Relaxed structures: Fm-3m Xe(100) on Pnma CuSbS2(001)

6 cells of Xe(100) on 5 of CuSbS2(001), with [001] along [100]; the film is strained by +2.6% and −1.3% in the plane and +0.1% along its normal. The learned potential PET-MAD placed the film on the substrate, for up to three pairs of terminations. DFT then relaxed up to 6 Å on each side of the interface, with the rest of the substrate held and the rest of the film rigid, and the same atoms of each slab alone.

The interface (Cu40S80Sb40Xe36), relaxed in r2SCAN+rVV10:
196
Lattice="0 6.0424 0 -18.8441 0 0 0 0 60.48" pbc="T T F"
Sb -17.896 4.495 7.242
Sb -14.128 4.495 7.242
Sb -10.359 4.495 7.242
Sb -6.59 4.495 7.242
Sb -2.821 4.495 7.242
S -17.897 0.781 7.621
S -14.128 0.781 7.621
S -10.359 0.781 7.621
S -6.591 0.781 7.621
S -2.822 0.781 7.621
Cu -16.01 1.495 8.689
Cu -12.241 1.495 8.689
Cu -8.473 1.495 8.689
Cu -4.704 1.495 8.689
Cu -0.935 1.495 8.689
S -16.014 3.757 8.819
S -12.245 3.757 8.819
S -8.476 3.757 8.819
S -4.707 3.757 8.819
S -0.938 3.757 8.819
S -16.022 0.765 10.855
S -12.253 0.765 10.855
S -8.484 0.765 10.855
S -4.715 0.765 10.855
S -0.946 0.765 10.855
Cu -16.018 4.528 10.954
Cu -12.25 4.528 10.954
Cu -8.481 4.528 10.954
Cu -4.712 4.528 10.954
Cu -0.943 4.528 10.954
S -17.902 3.774 12.012
S -14.133 3.774 12.012
S -10.364 3.774 12.012
S -6.595 3.774 12.012
S -2.827 3.774 12.012
Sb -17.902 1.37 12.497
Sb -14.133 1.37 12.497
Sb -10.364 1.37 12.497
Sb -6.595 1.37 12.497
Sb -2.827 1.37 12.497
Sb -16.018 4.672 14.33
Sb -12.249 4.672 14.33
Sb -8.48 4.672 14.33
Sb -4.711 4.672 14.33
Sb -0.942 4.672 14.33
S -16.018 2.269 14.814
S -12.249 2.269 14.814
S -8.48 2.269 14.814
S -4.711 2.269 14.814
S -0.942 2.269 14.814
Cu -17.902 1.515 15.897
Cu -14.133 1.515 15.897
Cu -10.364 1.515 15.897
Cu -6.595 1.515 15.897
Cu -2.827 1.515 15.897
S -17.902 5.284 15.983
S -14.133 5.284 15.983
S -10.364 5.284 15.983
S -6.595 5.284 15.983
S -2.827 5.284 15.983
S -17.902 2.263 18.05
S -14.133 2.263 18.05
S -10.364 2.263 18.05
S -6.595 2.263 18.05
S -2.827 2.263 18.05
Cu -17.902 4.536 18.136
Cu -14.133 4.536 18.136
Cu -10.364 4.536 18.136
Cu -6.595 4.536 18.136
Cu -2.827 4.536 18.136
S -16.018 5.29 19.22
S -12.249 5.29 19.22
S -8.48 5.29 19.22
S -4.711 5.29 19.22
S -0.942 5.29 19.22
Sb -16.018 1.651 19.704
Sb -12.249 1.651 19.704
Sb -8.48 1.651 19.704
Sb -4.711 1.651 19.704
Sb -0.942 1.651 19.704
Sb -17.902 4.391 21.537
Sb -14.133 4.391 21.537
Sb -10.364 4.391 21.537
Sb -6.595 4.391 21.537
Sb -2.827 4.391 21.537
S -17.902 0.752 22.021
S -14.133 0.752 22.021
S -10.364 0.752 22.021
S -6.595 0.752 22.021
S -2.827 0.752 22.021
Cu -16.018 1.506 23.105
Cu -12.249 1.506 23.105
Cu -8.48 1.506 23.105
Cu -4.711 1.506 23.105
Cu -0.942 1.506 23.105
S -16.018 3.78 23.191
S -12.249 3.78 23.191
S -8.48 3.78 23.191
S -4.711 3.78 23.191
S -0.942 3.78 23.191
S -16.018 0.758 25.258
S -12.249 0.758 25.258
S -8.48 0.758 25.258
S -4.711 0.758 25.258
S -0.942 0.758 25.258
Cu -16.018 4.527 25.344
Cu -12.249 4.527 25.344
Cu -8.48 4.527 25.344
Cu -4.711 4.527 25.344
Cu -0.942 4.527 25.344
S -17.902 3.774 26.427
S -14.133 3.774 26.427
S -10.364 3.774 26.427
S -6.595 3.774 26.427
S -2.827 3.774 26.427
Sb -17.902 1.37 26.912
Sb -14.133 1.37 26.912
Sb -10.364 1.37 26.912
Sb -6.595 1.37 26.912
Sb -2.827 1.37 26.912
Sb -16.018 4.672 28.745
Sb -12.249 4.672 28.745
Sb -8.48 4.672 28.745
Sb -4.711 4.672 28.745
Sb -0.942 4.672 28.745
S -16.018 2.269 29.229
S -12.249 2.269 29.229
S -8.48 2.269 29.229
S -4.711 2.269 29.229
S -0.942 2.269 29.229
Cu -17.902 1.514 30.325
Cu -14.133 1.515 30.325
Cu -10.364 1.514 30.326
Cu -6.595 1.518 30.333
Cu -2.826 1.517 30.332
S -17.902 5.281 30.395
S -14.133 5.282 30.395
S -10.363 5.282 30.395
S -6.596 5.283 30.396
S -2.826 5.283 30.397
S -17.903 2.322 32.443
S -14.137 2.323 32.441
S -10.369 2.322 32.445
S -6.597 2.321 32.453
S -2.831 2.321 32.453
Cu -17.906 4.582 32.565
Cu -14.134 4.581 32.563
Cu -10.361 4.583 32.565
Cu -6.601 4.582 32.565
Cu -2.822 4.581 32.566
S -16.019 5.266 33.633
S -12.248 5.266 33.634
S -8.482 5.282 33.638
S -4.712 5.261 33.635
S -0.941 5.282 33.638
Sb -4.714 1.55 34.015
Sb -16.018 1.56 33.998
Sb -12.254 1.56 33.998
Sb -8.489 1.581 34.01
Sb -0.938 1.581 34.01
Xe -17.466 3.516 37.438
Xe -14.169 0.358 37.523
Xe -10.846 3.511 37.453
Xe -7.76 0.388 37.744
Xe -1.783 0.379 37.716
Xe -4.748 3.496 37.701
Xe -14.162 3.431 40.629
Xe -17.312 0.445 40.665
Xe -11.041 0.429 40.659
Xe -4.754 0.431 40.803
Xe -7.875 3.438 40.755
Xe -1.574 3.433 40.762
Xe -14.162 0.424 43.78
Xe -7.881 0.424 43.78
Xe -1.6 0.424 43.78
Xe -17.303 3.445 43.78
Xe -11.022 3.445 43.78
Xe -4.74 3.445 43.78
Xe -17.303 0.424 46.843
Xe -11.022 0.424 46.843
Xe -4.74 0.424 46.843
Xe -14.162 3.445 46.843
Xe -7.881 3.445 46.843
Xe -1.6 3.445 46.843
Xe -14.176 0.433 49.96
Xe -7.895 0.433 49.96
Xe -1.613 0.433 49.96
Xe -17.317 3.454 49.96
Xe -11.035 3.454 49.96
Xe -4.754 3.454 49.96
Xe -17.297 0.416 53.143
Xe -11.016 0.416 53.143
Xe -4.734 0.416 53.143
Xe -14.157 3.437 53.143
Xe -7.875 3.437 53.143
Xe -1.594 3.437 53.143

The strained slab of Fm-3m Xe(100) alone (Xe36), relaxed in r2SCAN+rVV10:
36
Lattice="0 6.0424 0 -18.8441 0 0 0 0 28.8" pbc="T T F"
Xe -14.158 0.427 6.596
Xe -7.887 0.426 6.589
Xe -1.602 0.428 6.581
Xe -17.308 3.442 6.59
Xe -11.015 3.449 6.579
Xe -4.739 3.444 6.581
Xe -17.312 0.423 9.744
Xe -4.751 0.425 9.745
Xe -7.885 3.449 9.74
Xe -1.612 3.443 9.748
Xe -11.025 0.424 9.75
Xe -14.173 3.444 9.757
Xe -14.16 0.429 12.858
Xe -7.879 0.429 12.858
Xe -1.598 0.429 12.858
Xe -17.301 3.45 12.858
Xe -11.02 3.45 12.858
Xe -4.738 3.45 12.858
Xe -17.301 0.429 15.921
Xe -11.02 0.429 15.921
Xe -4.738 0.429 15.921
Xe -14.16 3.45 15.921
Xe -7.879 3.45 15.921
Xe -1.598 3.45 15.921
Xe -14.174 0.437 19.039
Xe -7.893 0.437 19.039
Xe -1.611 0.437 19.039
Xe -17.315 3.459 19.039
Xe -11.033 3.459 19.039
Xe -4.752 3.459 19.039
Xe -17.295 0.421 22.221
Xe -11.014 0.421 22.221
Xe -4.732 0.421 22.221
Xe -14.154 3.442 22.221
Xe -7.873 3.442 22.221
Xe -1.592 3.442 22.221

The interface (Cu40S80Sb40Xe36), relaxed in r2SCAN+rVV10:
196
Lattice="0 6.0424 0 -18.8441 0 0 0 0 60.48" pbc="T T F"
S -17.903 2.344 7.286
S -14.134 2.344 7.286
S -10.365 2.344 7.286
S -6.596 2.344 7.286
S -2.828 2.344 7.286
Cu -17.899 4.447 7.952
Cu -14.13 4.447 7.952
Cu -10.361 4.447 7.952
Cu -6.593 4.447 7.952
Cu -2.824 4.447 7.952
S -16.015 5.472 8.378
S -12.246 5.472 8.378
S -8.477 5.472 8.378
S -4.709 5.472 8.378
S -0.94 5.472 8.378
Sb -16.017 1.808 8.929
Sb -12.248 1.808 8.929
Sb -8.48 1.808 8.929
Sb -4.711 1.808 8.929
Sb -0.942 1.808 8.929
Sb -17.904 4.441 10.911
Sb -14.135 4.441 10.911
Sb -10.367 4.441 10.911
Sb -6.598 4.441 10.911
Sb -2.829 4.441 10.911
S -17.902 0.787 11.371
S -14.133 0.787 11.371
S -10.364 0.787 11.371
S -6.596 0.787 11.371
S -2.827 0.787 11.371
Cu -16.018 1.506 12.437
Cu -12.249 1.506 12.437
Cu -8.48 1.506 12.437
Cu -4.711 1.506 12.437
Cu -0.942 1.506 12.437
S -16.018 3.78 12.523
S -12.249 3.78 12.523
S -8.48 3.78 12.523
S -4.711 3.78 12.523
S -0.942 3.78 12.523
S -16.018 0.758 14.589
S -12.249 0.758 14.589
S -8.48 0.758 14.589
S -4.711 0.758 14.589
S -0.942 0.758 14.589
Cu -16.018 4.527 14.676
Cu -12.249 4.527 14.676
Cu -8.48 4.527 14.676
Cu -4.711 4.527 14.676
Cu -0.942 4.527 14.676
S -17.902 3.774 15.759
S -14.133 3.774 15.759
S -10.364 3.774 15.759
S -6.595 3.774 15.759
S -2.827 3.774 15.759
Sb -17.902 1.37 16.243
Sb -14.133 1.37 16.243
Sb -10.364 1.37 16.243
Sb -6.595 1.37 16.243
Sb -2.827 1.37 16.243
Sb -16.018 4.672 18.076
Sb -12.249 4.672 18.076
Sb -8.48 4.672 18.076
Sb -4.711 4.672 18.076
Sb -0.942 4.672 18.076
S -16.018 2.269 18.561
S -12.249 2.269 18.561
S -8.48 2.269 18.561
S -4.711 2.269 18.561
S -0.942 2.269 18.561
Cu -17.902 1.515 19.644
Cu -14.133 1.515 19.644
Cu -10.364 1.515 19.644
Cu -6.595 1.515 19.644
Cu -2.827 1.515 19.644
S -17.902 5.284 19.73
S -14.133 5.284 19.73
S -10.364 5.284 19.73
S -6.595 5.284 19.73
S -2.827 5.284 19.73
S -17.902 2.263 21.797
S -14.133 2.263 21.797
S -10.364 2.263 21.797
S -6.595 2.263 21.797
S -2.827 2.263 21.797
Cu -17.902 4.536 21.883
Cu -14.133 4.536 21.883
Cu -10.364 4.536 21.883
Cu -6.595 4.536 21.883
Cu -2.827 4.536 21.883
S -16.018 5.29 22.967
S -12.249 5.29 22.967
S -8.48 5.29 22.967
S -4.711 5.29 22.967
S -0.942 5.29 22.967
Sb -16.018 1.651 23.451
Sb -12.249 1.651 23.451
Sb -8.48 1.651 23.451
Sb -4.711 1.651 23.451
Sb -0.942 1.651 23.451
Sb -17.902 4.391 25.284
Sb -14.133 4.391 25.284
Sb -10.364 4.391 25.284
Sb -6.595 4.391 25.284
Sb -2.827 4.391 25.284
S -17.902 0.752 25.768
S -14.133 0.752 25.768
S -10.364 0.752 25.768
S -6.595 0.752 25.768
S -2.827 0.752 25.768
Cu -16.018 1.506 26.852
Cu -12.249 1.506 26.852
Cu -8.48 1.506 26.852
Cu -4.711 1.506 26.852
Cu -0.942 1.506 26.852
S -16.018 3.78 26.938
S -12.249 3.78 26.938
S -8.48 3.78 26.938
S -4.711 3.78 26.938
S -0.942 3.78 26.938
S -16.018 0.758 29.005
S -12.249 0.758 29.005
S -8.48 0.758 29.005
S -4.711 0.758 29.005
S -0.942 0.758 29.005
Cu -16.018 4.527 29.091
Cu -12.249 4.527 29.091
Cu -8.48 4.527 29.091
Cu -4.711 4.527 29.091
Cu -0.942 4.527 29.091
S -17.892 3.805 30.193
S -14.15 3.814 30.181
S -10.347 3.812 30.179
S -6.606 3.806 30.191
S -2.826 3.819 30.17
Sb -17.902 1.416 30.612
Sb -14.131 1.434 30.637
Sb -10.366 1.432 30.639
Sb -6.596 1.418 30.612
Sb -2.828 1.443 30.664
Sb -12.247 4.833 32.509
Sb -4.719 4.809 32.574
Sb -0.939 4.804 32.585
Sb -16.023 4.695 32.794
Sb -8.474 4.692 32.802
S -12.246 2.396 32.891
S -4.702 2.395 33.032
S -0.957 2.394 33.053
Cu -17.885 1.438 33.572
Cu -6.614 1.444 33.576
Cu -14.127 1.452 33.562
Cu -10.367 1.453 33.572
Cu -2.832 1.422 33.676
S -16.007 2.5 33.818
S -8.491 2.504 33.842
S -2.834 5.319 34.21
S -14.028 5.371 34.223
S -10.47 5.37 34.23
S -17.98 5.368 34.283
S -6.513 5.373 34.282
Xe -12.188 2.146 37.018
Xe -18.63 2.141 37.247
Xe -5.723 2.129 37.211
Xe -15.545 5.122 37.617
Xe -8.803 5.144 37.574
Xe -2.724 5.138 37.9
Xe -12.181 5.142 40.462
Xe -15.302 2.104 40.581
Xe -9.023 2.102 40.579
Xe -5.879 5.116 40.639
Xe -2.742 2.098 40.734
Xe -18.421 5.114 40.67
Xe -18.441 2.099 43.676
Xe -12.159 2.099 43.676
Xe -5.878 2.099 43.676
Xe -15.3 5.12 43.676
Xe -9.019 5.12 43.676
Xe -2.737 5.12 43.676
Xe -15.3 2.099 46.739
Xe -9.019 2.099 46.739
Xe -2.737 2.099 46.739
Xe -18.441 5.12 46.739
Xe -12.159 5.12 46.739
Xe -5.878 5.12 46.739
Xe -18.454 2.108 49.856
Xe -12.173 2.108 49.856
Xe -5.892 2.108 49.856
Xe -15.314 5.13 49.856
Xe -9.032 5.13 49.856
Xe -2.751 5.13 49.856
Xe -15.294 2.091 53.039
Xe -9.013 2.091 53.039
Xe -2.731 2.091 53.039
Xe -18.435 5.113 53.039
Xe -12.154 5.113 53.039
Xe -5.872 5.113 53.039
